Relaxed structures: amorphous SiO2/HfO2 with an oxide layer of 50% Be and 50% Ta

Each slab has the added oxide between SiO2 below and HfO2 above. Learned potentials melted, quenched and relaxed it. DFT then relaxed only its middle, for up to 12 steps.

A slab (Be4Hf24O110Si24Ta4), relaxed in r2SCAN:
166
Lattice="10.5 0 0 0 10.5 0 0 0 29" pbc="T T F"
O 7.487 4.775 5.374
O 4.785 4.361 5.483
O 6.222 2.207 5.646
O 2.153 3.563 5.843
O 9.976 4.324 5.807
O 9.567 6.902 5.839
Si 6.265 3.812 5.932
O 0.274 1.742 6.133
Si 8.825 5.439 6.136
O 1.538 8.068 6.059
O 9.984 9.557 6.228
O 6.051 10.086 6.206
O 8.296 1.01 6.299
Si 0.625 3.317 6.377
Si 3.409 4.463 6.366
O 2.889 5.972 6.388
O 4.306 8.141 6.463
Si 6.728 1.001 6.63
Si 10.488 8.053 6.577
Si 9.77 0.587 6.72
Si 2.859 7.511 6.827
Si 5.507 8.925 7.209
O 6.395 3.799 7.552
O 8.242 5.737 7.623
O 6.797 7.999 7.647
O 0.604 3.731 7.931
O 3.838 4.085 7.9
O 0.049 7.833 8.229
O 9.853 0.628 8.327
O 6.477 1.127 8.258
Si 7.15 6.618 8.44
O 2.609 7.785 8.411
O 4.895 9.647 8.527
Si 5.287 4.387 8.562
O 5.663 5.964 8.628
O 3.695 1.228 9.003
Si 5.214 0.57 9.194
Si 1.298 8.254 9.222
Si 0.732 3.627 9.52
O 1.609 9.867 9.489
Si 10.07 1.436 9.686
O 1.275 1.911 9.748
Si 2.463 0.694 9.916
O 9.733 3.031 9.855
O 5.264 3.544 9.916
O 7.697 6.645 9.979
O 1.522 4.778 10.268
O 1.035 7.403 10.542
O 5.442 0.381 10.786
O 9.65 0.516 10.866
O 2.951 0.65 11.433
Si 1.501 6.09 11.411
Si 5.399 3.942 11.48
O 5.787 5.503 11.514
Si 7.257 6.215 11.516
O 2.934 6.584 12.036
Si 4.389 0.092 12.053
O 6.606 3.04 12.052
O 8.254 5.042 12.17
O 4.024 3.612 12.258
O 4.127 9.006 12.286
O 7.203 7.49 12.438
Si 9.366 0.863 12.457
O 9.175 2.486 12.504
O 0.503 5.561 12.484
O 8.037 0.031 12.757
Si 7.97 3.529 12.783
Si 3.235 7.848 13.065
O 0.112 0.305 13.253
O 4.813 0.947 13.365
Be 9.93 6.044 13.433
O 9.703 7.608 13.519
O 1.84 8.47 13.585
Hf 7.943 8.841 13.717
Ta 3.662 2.84 13.979
O 2.302 1.626 14.08
Be 1.109 0.741 14.308
O 7.675 3.39 14.379
O 4.075 7.392 14.387
O 6.203 9.405 14.497
O 9.458 5.151 14.613
Be 5.539 0.363 14.813
Ta 0.313 8.609 14.834
O 2.619 4.139 14.94
O 5.067 2.994 15.131
O 9.074 9.234 15.295
Be 6.606 2.66 15.419
O 0.954 10.333 15.58
O 6.588 1.129 15.744
O 10.076 2.183 15.652
Hf 5.041 8.425 15.73
Ta 9.143 3.816 15.832
O 4.207 10.34 15.783
O 0.644 7.327 16.087
O 6.832 7.334 16.36
Si 2.061 3.964 16.45
O 0.484 4.396 16.602
O 7.527 3.124 16.747
O 2.293 2.42 16.964
Hf 0.317 1.064 17.206
O 2.569 5.196 17.387
Hf 3.833 0.906 17.488
O 8.845 5.132 17.486
O 4.513 8.069 17.633
Hf 7.153 1.261 17.746
O 8.979 0.145 17.755
Hf 0.369 6.169 17.785
O 5.679 10.373 17.818
O 2.026 0.035 17.909
O 5.67 5.528 17.95
Ta 7.407 6.502 17.901
O 5.047 2.391 18.168
O 9.302 7.501 18.241
O 10.147 2.485 18.45
Hf 3.697 6.419 18.536
O 1.778 7.385 18.588
O 7.071 7.878 19.167
O 7.397 2.634 19.324
Hf 5.718 3.917 19.294
Hf 8.925 9.239 19.266
Hf 9.094 3.849 19.365
Hf 5.442 9.101 19.365
Hf 2.177 9.161 19.406
O 0.092 5.239 19.621
O 7.422 5.198 19.72
O 3.839 10.472 19.653
O 4.022 4.98 19.84
O 0.282 9.915 19.757
O 7.285 10.348 19.788
O 3.861 7.865 19.968
O 2.086 3.932 21.444
O 5.588 3.928 21.442
O 9.083 3.93 21.441
O 2.09 9.181 21.448
O 5.583 9.18 21.442
O 9.085 9.179 21.445
O 2.085 1.209 21.64
O 5.583 1.208 21.641
O 9.085 1.206 21.639
O 2.086 6.459 21.639
O 5.586 6.457 21.636
O 9.086 6.458 21.639
Hf 0.335 0.096 21.929
Hf 3.834 0.094 21.93
Hf 7.333 0.095 21.927
Hf 0.335 5.346 21.926
Hf 3.835 5.345 21.925
Hf 7.335 5.345 21.925
Hf 2.085 2.682 23.029
Hf 5.585 2.682 23.029
Hf 9.084 2.683 23.026
Hf 2.087 7.93 23.031
Hf 5.586 7.931 23.027
Hf 9.086 7.931 23.03
O 0.332 3.978 23.4
O 3.836 3.977 23.401
O 7.335 3.979 23.403
O 0.334 9.227 23.404
O 3.838 9.226 23.407
O 7.332 9.228 23.401
O 0.334 1.537 23.453
O 3.833 1.535 23.456
O 7.335 1.536 23.451
O 0.336 6.786 23.453
O 3.837 6.784 23.451
O 7.336 6.786 23.451

A slab (Be4Hf24O110Si24Ta4), relaxed in r2SCAN:
166
Lattice="10.5 0 0 0 10.5 0 0 0 29" pbc="T T F"
O 8.751 1.072 5.429
O 0.899 1.515 5.546
O 9.747 3.645 5.636
O 7.981 8.925 5.706
O 6.188 0.344 5.907
O 9.071 6.394 5.913
O 3.649 1.097 5.961
Si 9.928 2.061 6.016
Si 7.746 10.481 6.146
O 7.373 4.471 6.285
Si 8.949 4.845 6.418
Si 2.13 1.106 6.544
Si 8.864 7.868 6.588
O 10.311 8.581 6.667
Si 5.07 1.144 6.759
O 5.533 2.681 6.925
O 1.906 10.106 7.121
Si 6.373 3.944 7.436
O 9.815 1.931 7.645
O 2.064 2.247 7.677
O 8.029 0.079 7.752
O 5.334 5.141 7.777
Si 0.784 9.171 7.804
O 9.45 4.824 7.975
O 8.181 7.773 8.073
O 4.922 0.519 8.259
O 1.421 7.861 8.489
Si 9.256 0.728 8.584
O 7.304 3.575 8.729
O 10.433 10.126 8.816
O 3.167 4.187 8.926
Si 4.35 5.271 9.045
Si 2.384 2.801 9.141
O 3.718 6.763 9.125
Si 8.5 4.539 9.279
Si 2.663 7.94 9.549
O 3.204 9.473 9.482
Si 4.159 0.285 9.649
Si 8.08 7.465 9.673
O 7.788 5.892 9.784
O 8.619 1.411 9.868
O 3.31 1.655 9.934
O 0.998 2.849 9.912
O 6.751 8.283 10.107
O 5.059 5.03 10.496
O 9.342 4.056 10.566
O 9.355 7.754 10.73
O 5.263 10.392 10.807
O 1.796 7.779 10.952
Si 0.056 3.174 11.16
Si 5.757 8.881 11.227
O 4.344 8.083 11.404
Si 8.567 1.157 11.463
Be 0.383 7.499 11.727
O 8.441 10.114 11.679
Be 9.236 8.925 11.77
O 9.969 1.887 11.939
Si 4.808 4.961 12.091
O 7.303 1.805 12.221
O 1.034 3.966 12.165
O 3.26 5.609 12.429
O 4.622 3.491 12.609
Hf 2.91 7.713 12.731
O 6.497 8.56 12.658
O 10.406 8.747 12.745
O 5.864 5.934 12.868
O 1.049 6.494 12.898
Si 1.774 5.051 13.042
Be 4.438 2.463 13.644
Si 5.963 7.376 13.639
Si 7.277 2.043 13.827
O 7.889 3.56 13.906
O 2.083 8.947 14.034
O 4.415 7.758 14.052
Si 0.515 9.236 14.208
O 5.705 1.852 14.308
O 2.105 4.471 14.508
O 3.278 1.856 14.554
O 0.391 0.285 14.732
O 8.141 1.013 14.722
O 10.369 3.108 14.759
Si 9.05 4.024 14.95
O 9.529 5.584 14.87
O 6.62 7.456 15.088
O 10.083 8.536 15.407
Hf 1.346 2.103 15.525
O 5.061 9.859 15.738
Ta 4.512 1.088 15.931
O 4.125 5.936 15.876
O 1.59 6.854 16.011
Hf 9.198 0.108 16.159
Hf 4.615 7.91 16.211
Ta 2.485 5.229 16.315
O 8.293 3.796 16.351
Ta 10.073 6.662 16.402
Be 7.299 7.796 16.491
O 7.713 9.336 16.817
O 2.926 0.582 16.935
O 2.431 3.282 16.9
O 0.072 1.594 16.967
O 5.568 2.133 17.011
O 8.302 6.718 17.034
O 0.323 4.971 17.153
O 6.039 7.639 17.529
O 8.048 1.123 17.608
Hf 7.271 3.102 17.77
O 3.505 8.399 17.838
O 10.014 9.95 18.102
O 3.163 5.324 18.179
O 10.418 7.094 18.326
O 6.389 4.718 18.382
Ta 7.281 10.005 18.658
Hf 10.113 1.53 18.935
O 5.443 10.219 18.934
Hf 3.096 10.387 18.861
O 8.956 3.256 18.974
Hf 6.803 6.497 19.032
Hf 2.827 3.487 19.12
O 3.739 1.803 19.162
Hf 10.221 4.933 19.166
O 0.951 3.185 19.321
Hf 3.041 7.043 19.32
O 8.028 8.414 19.376
Hf 10.264 8.661 19.519
O 1.783 8.614 19.622
O 1.35 0.636 19.718
O 8.557 5.858 19.839
O 8.454 0.571 19.87
O 1.48 5.797 19.899
O 4.922 6.569 19.861
O 3.189 4.526 21.441
O 6.691 4.527 21.438
O 10.198 4.533 21.443
O 3.191 9.777 21.436
O 6.695 9.776 21.437
O 10.19 9.782 21.438
O 3.192 1.803 21.633
O 6.694 1.803 21.632
O 10.193 1.81 21.629
O 3.192 7.052 21.635
O 6.694 7.053 21.633
O 10.194 7.059 21.632
Hf 1.44 0.692 21.919
Hf 4.942 0.69 21.92
Hf 8.444 0.691 21.922
Hf 1.442 5.94 21.927
Hf 4.942 5.939 21.924
Hf 8.445 5.942 21.923
Hf 3.192 3.275 23.024
Hf 6.693 3.274 23.022
Hf 10.194 3.276 23.024
Hf 3.194 8.526 23.021
Hf 6.695 8.526 23.021
Hf 10.194 8.528 23.022
O 1.441 2.127 23.448
O 4.943 2.127 23.446
O 8.445 2.127 23.45
O 1.443 4.569 23.403
O 4.941 4.568 23.396
O 8.44 4.568 23.394
O 4.944 7.378 23.447
O 8.445 7.377 23.449
O 1.441 9.821 23.391
O 4.942 9.819 23.393
O 8.441 9.819 23.397
O 1.443 7.38 23.451

A slab (Be4Hf24O110Si24Ta4), relaxed in r2SCAN:
166
Lattice="10.5 0 0 0 10.5 0 0 0 29" pbc="T T F"
O 8.5 3.417 5.03
O 6.526 1.433 5.549
Si 7.221 2.867 5.95
O 3.839 0.305 6.118
O 5.876 3.805 6.163
Si 9.366 3.855 6.42
Si 5.399 0.698 6.515
O 0.466 3.497 6.64
O 9.153 5.465 6.572
O 6.089 9.77 6.783
O 1.533 9.385 6.969
Si 2.679 0.043 7.266
O 8.234 2.994 7.302
O 3.312 3.668 7.263
O 7.688 7.738 7.36
O 1.906 1.447 7.498
Si 4.943 3.433 7.473
Si 1.785 3.06 7.565
O 5.182 1.82 7.705
Si 8.811 6.591 7.693
O 10.291 7.312 7.885
Si 6.584 8.789 7.95
Si 1.046 8.331 8.148
O 2.461 7.602 8.592
O 5.242 8.067 8.573
O 3.459 9.999 8.612
O 5.672 4.279 8.653
O 8.081 5.749 8.89
O 7.314 9.8 8.999
O 1.367 3.552 9.061
Si 3.756 8.474 9.144
O 0.505 9.265 9.362
Si 7.043 4.714 9.524
O 7.795 3.389 9.963
Si 7.415 10.302 10.505
Be 6.831 2.637 10.735
Si 1.508 3.417 10.688
O 3.814 8.276 10.718
O 8.995 10.483 10.69
O 6.619 1.158 10.829
Si 10.249 9.46 10.787
O 6.579 5.462 10.915
O 0.346 2.42 11.252
O 2.916 2.794 11.281
O 1.337 4.896 11.331
O 4.186 5.614 11.491
O 9.659 8.141 11.59
O 6.759 9.272 11.57
O 0.751 10.297 11.718
O 5.76 3.177 11.8
Si 5.53 4.799 11.948
Si 3.874 7.173 11.883
O 4.386 0.778 12.247
Be 5.767 1.478 12.19
Si 0.435 1.242 12.371
O 2.422 7.059 12.543
Si 3.27 1.892 12.617
Si 1.659 5.634 12.744
O 4.992 7.779 12.894
O 1.801 1.465 13.228
O 9.57 1.287 13.259
O 8.307 5.84 13.307
O 6.854 0.803 13.407
O 0.261 6.142 13.354
Ta 9.47 7.475 13.393
Ta 6.102 9.231 13.352
O 5.589 5.148 13.548
O 2.415 4.691 13.79
Si 8.174 1.561 14.046
O 3.955 2.52 13.979
O 7.825 3.161 13.985
O 0.25 8.728 13.979
O 7.573 8.423 14.137
Si 8.29 4.665 14.397
O 4.811 9.848 14.648
Si 5.665 5.627 15.067
O 9.668 4.509 15.165
Hf 2.981 3.804 15.47
O 7.236 5.351 15.516
Ta 4.191 0.964 15.573
O 8.441 0.994 15.572
O 5.492 7.165 15.558
O 9.434 7.475 15.616
O 2.53 8.303 15.863
Ta 0.679 8.609 15.886
O 2.65 1.93 16.033
O 5.623 1.985 16.037
O 4.718 4.753 16.041
O 0.407 10.466 15.992
O 1.444 4.554 16.399
Si 9.772 0.986 16.542
Si 10.423 4.104 16.519
Hf 7.526 7.46 16.474
O 10.296 2.485 16.595
Hf 4.272 8.441 16.911
O 6.41 9.06 17.029
O 3.974 10.411 17.081
Be 6.245 2.192 17.37
O 0.454 8.262 17.717
O 9.791 4.879 17.785
O 6.613 6.284 17.95
O 3.796 6.589 17.871
O 9.392 0.356 18.016
O 6.593 3.544 18.038
O 3.511 3.623 18.07
O 8.361 8.063 18.237
Hf 5.069 4.893 18.265
O 6.374 1.13 18.474
Hf 7.439 9.914 18.775
O 3.341 8.82 18.969
O 10.428 2.643 19.205
Be 2.318 9.902 19.422
O 2.108 0.933 19.498
Hf 10.187 7.864 19.521
Hf 3.052 2.671 19.715
Hf 10.255 4.628 19.658
O 1.205 6.411 19.726
Hf 3.143 7.014 19.716
Hf 6.984 2.577 19.84
Hf 6.994 7.036 19.814
O 6.096 8.833 19.764
Hf 10.229 0.942 19.924
O 5.053 6.095 20.032
O 8.931 6.316 20.032
O 8.261 1.051 20.195
O 5.029 3.369 20.218
O 1.15 9.263 20.249
O 1.699 3.935 20.348
O 8.438 3.852 20.344
O 8.765 9.137 20.327
O 3.304 2.464 21.931
O 6.8 2.467 21.934
O 10.306 2.471 21.93
O 3.305 7.715 21.922
O 6.805 7.719 21.927
O 10.305 7.721 21.93
O 3.304 4.989 22.118
O 6.806 4.994 22.121
O 10.304 4.998 22.128
O 3.306 10.242 22.125
O 6.807 10.247 22.119
O 10.306 10.247 22.117
Hf 1.552 3.879 22.413
Hf 5.055 3.875 22.412
Hf 8.556 3.881 22.415
Hf 1.555 9.129 22.409
Hf 5.057 9.129 22.409
Hf 8.556 9.13 22.409
Hf 3.306 1.213 23.515
Hf 6.806 1.212 23.515
Hf 10.307 1.214 23.511
Hf 3.306 6.463 23.506
Hf 6.806 6.465 23.51
Hf 10.306 6.468 23.515
O 1.554 0.064 23.938
O 5.058 0.066 23.936
O 8.556 0.065 23.937
O 1.551 2.506 23.887
O 5.051 2.508 23.891
O 8.557 2.506 23.885
O 1.557 5.317 23.939
O 5.055 5.316 23.932
O 8.553 5.318 23.944
O 1.558 7.758 23.881
O 5.054 7.758 23.88
O 8.555 7.76 23.883

A slab (Be4Hf24O110Si24Ta4), relaxed in r2SCAN:
166
Lattice="10.5 0 0 0 10.5 0 0 0 29" pbc="T T F"
O 1.021 2.878 5.424
O 8.848 3.365 5.403
O 9.662 0.844 5.554
O 3.728 3.622 5.589
O 1.872 5.429 5.61
O 8.555 5.945 5.633
O 8.934 8.699 5.551
O 5.6 1.878 5.892
Si 10.038 2.383 5.943
O 6.349 4.383 5.885
Si 2.183 3.877 6.019
Si 7.954 4.515 6.15
O 3.03 7.819 6.238
Si 5.149 3.364 6.337
Si 8.817 10.15 6.286
Si 9.135 7.288 6.352
O 4.617 9.996 6.406
O 7.244 10.468 6.402
O 0.26 7.228 6.53
Si 1.817 6.752 6.566
Si 5.798 0.552 6.782
Si 4.233 8.568 7.072
O 5.679 7.827 7.268
O 10.024 2.492 7.571
O 2.139 3.711 7.64
O 8.223 7.359 7.711
O 8.171 4.303 7.765
O 9.385 9.998 7.787
O 4.959 3.397 7.965
O 2.187 6.271 8.077
O 5.723 0.973 8.364
Si 6.803 7.678 8.437
Si 9.48 3.697 8.513
O 0.044 4.913 8.616
O 3.749 8.803 8.587
O 1.15 9.013 8.584
Si 1.66 4.864 8.672
Si 5.037 2.238 9.088
Si 10.202 9.527 9.068
O 6.504 6.361 9.303
O 6.852 8.993 9.366
Si 2.471 8.742 9.57
O 3.656 1.8 9.817
O 9.05 3.289 9.97
O 0.039 0.253 10.099
O 2.424 4.846 10.118
O 9.294 8.565 10.057
O 6.004 2.838 10.221
O 2.305 7.434 10.552
O 2.718 9.938 10.62
Si 7.806 8.911 10.7
Si 6.239 6.425 10.881
Si 3.042 6.065 11.039
O 4.627 6.424 10.997
Si 3.107 0.931 11.083
Be 8.776 2.78 11.281
O 7.129 7.632 11.514
Si 0.295 0.724 11.619
Si 6.198 3.575 11.607
O 6.779 5.065 11.554
O 7.789 10.225 11.569
O 1.697 1.531 11.66
O 9.582 1.732 11.993
O 4.144 0.922 12.311
O 7.455 2.751 12.284
Be 8.28 0.832 12.422
O 4.801 3.584 12.448
O 2.9 5.484 12.57
O 0.103 10.126 12.836
Si 4.039 4.69 13.442
O 8.262 0.929 13.973
Hf 4.274 1.653 14.13
O 8.296 4.598 14.188
O 5.125 5.618 14.154
O 8.788 8.114 14.191
Ta 7.758 2.725 14.446
O 3.431 3.669 14.563
Ta 9.805 9.731 14.575
O 6.004 2.778 14.683
Ta 8.507 6.352 14.923
O 5.305 0.274 15.027
O 2.669 1.099 15.082
O 5.45 8.144 15.215
O 0.09 1.219 15.403
O 0.627 8.822 15.41
O 10.117 6.153 15.68
O 2.67 6.584 15.675
Hf 4.599 6.496 15.907
Si 5.278 9.519 16.024
Si 1.53 1.658 16.065
Be 3.051 3.906 16.14
O 8.77 10.198 16.168
O 8.314 2.485 16.253
Be 9.37 1.189 16.386
O 1.736 3.196 16.44
O 7.47 6.42 16.437
Hf 1.13 7.193 16.635
O 3.78 9.382 16.745
O 4.117 4.621 17.074
O 6.312 9.652 17.263
O 1.536 0.813 17.525
O 4.916 7.06 17.774
O 9.573 8.134 17.876
O 4.066 1.207 18.003
O 9.525 1.232 17.964
O 1.801 8.479 18.072
Hf 8.136 9.875 18.108
O 9.03 4.648 18.183
Ta 2.957 10.167 18.247
Hf 8.132 2.793 18.326
O 1.04 6.065 18.366
Hf 8.177 6.541 18.429
O 6.238 3.282 18.623
O 7.206 0.989 19.006
Hf 4.83 4.826 19.001
O 7.344 8.309 19.171
O 6.551 5.915 19.328
Hf 5.309 1.562 19.439
O 1.306 3.042 19.386
Hf 0.182 4.65 19.449
Hf 5.391 7.92 19.442
Hf 0.407 1.309 19.483
Hf 0.311 8.355 19.498
O 4.342 9.8 19.728
O 1.617 10.169 19.796
O 9.514 9.917 19.867
O 9.32 2.868 19.981
O 4.161 3.128 20.003
O 4.049 6.441 20.04
O 9.561 6.548 19.993
O 0.119 1.221 21.604
O 5.372 1.224 21.624
O 0.12 4.716 21.608
O 5.37 4.723 21.623
O 0.12 8.222 21.606
O 5.373 8.218 21.622
O 2.844 1.22 21.811
O 8.091 1.217 21.808
O 2.846 4.717 21.814
O 8.091 4.719 21.801
O 2.847 8.222 21.813
O 8.092 8.217 21.798
Hf 3.962 2.968 22.109
Hf 9.209 2.969 22.086
Hf 3.963 6.47 22.106
Hf 9.21 6.468 22.086
Hf 3.961 9.971 22.105
Hf 9.209 9.968 22.085
Hf 1.368 1.218 23.194
Hf 6.627 1.216 23.205
Hf 1.372 4.715 23.196
Hf 6.628 4.718 23.203
Hf 1.371 8.219 23.194
Hf 6.629 8.215 23.201
O 0.077 2.967 23.561
O 2.519 2.966 23.63
O 5.333 2.972 23.582
O 7.776 2.969 23.619
O 0.078 6.469 23.56
O 2.518 6.468 23.623
O 5.332 6.47 23.582
O 7.776 6.468 23.617
O 0.076 9.974 23.559
O 2.517 9.969 23.627
O 5.332 9.971 23.577
O 7.775 9.962 23.619

A slab (Be4Hf24O110Si24Ta4), relaxed in r2SCAN:
166
Lattice="10.5 0 0 0 10.5 0 0 0 29" pbc="T T F"
O 0.058 4.29 5.281
O 0.013 8.662 5.273
O 9.067 2.102 5.39
O 8.322 10.027 5.352
O 1.52 6.485 5.524
O 8.272 7.332 5.547
O 2.605 4.09 5.646
O 2.578 8.879 5.613
O 6.614 1.457 5.671
O 8.034 4.657 5.743
Si 9.034 8.709 5.923
Si 8.101 0.973 6.026
Si 9.26 3.594 5.95
Si 1.323 4.971 6.021
Si 1.286 8.006 6.001
O 4.821 10.1 6.036
O 4.25 2.17 6.13
O 4.728 7.453 6.167
Si 5.319 1.043 6.526
O 4.949 4.838 6.469
Si 3.943 8.838 6.463
Si 3.852 3.66 6.559
Si 8.076 6.075 6.55
Si 5.199 6.271 7.173
O 6.773 6.34 7.434
O 9.126 8.83 7.547
O 8.233 0.871 7.649
O 9.481 3.463 7.567
O 1.112 4.947 7.649
O 9.29 6.03 7.632
O 1.049 8.034 7.614
O 3.565 8.89 8.042
O 5.707 0.946 8.117
O 3.523 3.583 8.119
Si 10.117 4.784 8.271
Si 10.39 8.672 8.55
O 4.507 6.543 8.621
Si 7.152 0.854 8.868
O 1.491 1.993 8.895
O 0.263 10.171 9.002
Si 3.852 7.854 9.264
Si 2.745 2.984 9.37
O 7.195 9.911 9.638
Si 1.276 0.62 9.769
O 10.176 7.754 9.802
O 9.919 4.787 9.857
O 7.285 1.953 10.089
O 2.703 10.361 10.079
O 2.637 7.461 10.248
O 5.073 8.348 10.167
O 3.772 2.124 10.301
O 2.349 4.186 10.38
Si 6.096 9.401 10.713
Si 3.712 0.7 11.057
O 5.226 0.177 11.202
O 0.754 1.016 11.236
O 7.76 4.253 11.35
Si 9.188 5.053 11.301
Si 9.935 7.811 11.375
Si 7.592 2.646 11.566
O 8.85 6.633 11.572
O 9.352 9.273 11.843
Si 2.37 7.329 11.851
Si 2.72 4.261 11.964
O 6.786 8.749 12.013
O 9.038 2.153 12.082
Be 10.063 1.024 12.243
O 0.815 7.649 12.156
O 4.236 3.834 12.405
O 10.231 4.688 12.446
O 2.604 5.82 12.385
O 3.077 0.708 12.555
Be 1.677 1.478 12.627
O 3.253 8.428 12.635
O 1.812 3.146 12.743
O 6.454 2.369 12.803
Si 8.061 9.293 12.835
O 7.861 0.233 13.424
Be 6.511 0.901 13.428
O 0.382 1.258 13.565
Hf 10.444 3.217 13.759
O 8.412 8.209 13.995
O 5.349 0.142 14.084
Ta 4.914 3.449 14.143
Ta 3.823 9.601 14.074
O 8.571 3.759 14.379
O 4.367 5.078 14.762
O 3.689 2.393 14.902
O 4.237 8.134 15.169
O 2.693 10.449 15.235
O 0.656 3.574 15.598
O 6.717 6.276 15.585
O 6.28 3.464 15.722
Ta 7.84 4.693 15.742
Ta 7.938 7.76 15.708
Be 2.899 1.362 15.753
O 9.216 6.144 15.841
O 1.808 6.831 15.952
Hf 3.703 6.434 16.112
O 6.673 9.016 16.244
O 9.25 8.443 16.93
Hf 0.254 6.901 17.111
O 2.38 1.736 17.18
O 5.075 1.451 17.308
Hf 1.347 3.521 17.4
O 3.045 4.635 17.361
O 8.204 4.103 17.475
Hf 6.174 10.237 17.678
O 7.577 1.283 17.817
Hf 6.317 3.03 17.942
O 4.042 7.065 17.978
O 0.437 5.217 18.13
O 5.641 4.87 18.23
O 4.408 9.833 18.519
O 10.282 2.901 18.641
O 0.989 8.005 18.628
Hf 3.538 1.308 18.739
O 8.944 6.626 18.675
O 10.014 10.227 18.736
Hf 9.135 1.369 19.065
Hf 2.951 8.306 19.071
Hf 9.039 8.584 19.108
Hf 3.924 4.813 19.185
O 7.217 9.448 19.212
Hf 9.236 4.747 19.259
O 4.977 2.702 19.5
O 2.47 3.152 19.578
O 2.269 10.436 19.565
O 7.685 3.249 19.784
O 2.682 6.237 20.073
O 8.355 0.751 20.794
O 0.407 1.262 20.916
O 0.199 4.489 20.959
O 3.39 8.698 20.978
O 8.476 5.518 21.101
O 5.059 4.732 21.218
O 8.648 8.348 21.157
O 5.964 8.106 21.299
Hf 1.567 2.901 21.463
Hf 6.551 3.213 21.484
Hf 1.853 10.055 21.499
O 5.856 1.292 21.639
Hf 6.993 9.952 21.566
Hf 1.459 6.162 21.721
O 1.001 8.131 21.835
O 2.88 1.451 21.99
Hf 7.13 6.635 22.246
Hf 9.55 1.137 22.409
O 8.184 2.632 22.531
O 2.495 4.357 22.469
Hf 9.339 4.445 22.626
Hf 4.338 8.272 22.702
O 7.061 4.708 22.933
O 3.042 6.685 22.928
Hf 9.723 8.415 22.868
Hf 4.349 4.945 23.032
O 0.371 10.187 23.019
Hf 4.466 1.042 23.072
O 0.147 2.825 23.052
O 10.422 6.105 23.112
O 8.373 10.093 23.075
O 3.144 9.834 23.232
O 5.657 9.852 23.192
O 4.796 2.992 23.547
O 5.427 6.658 23.465
O 8.19 7.393 23.639
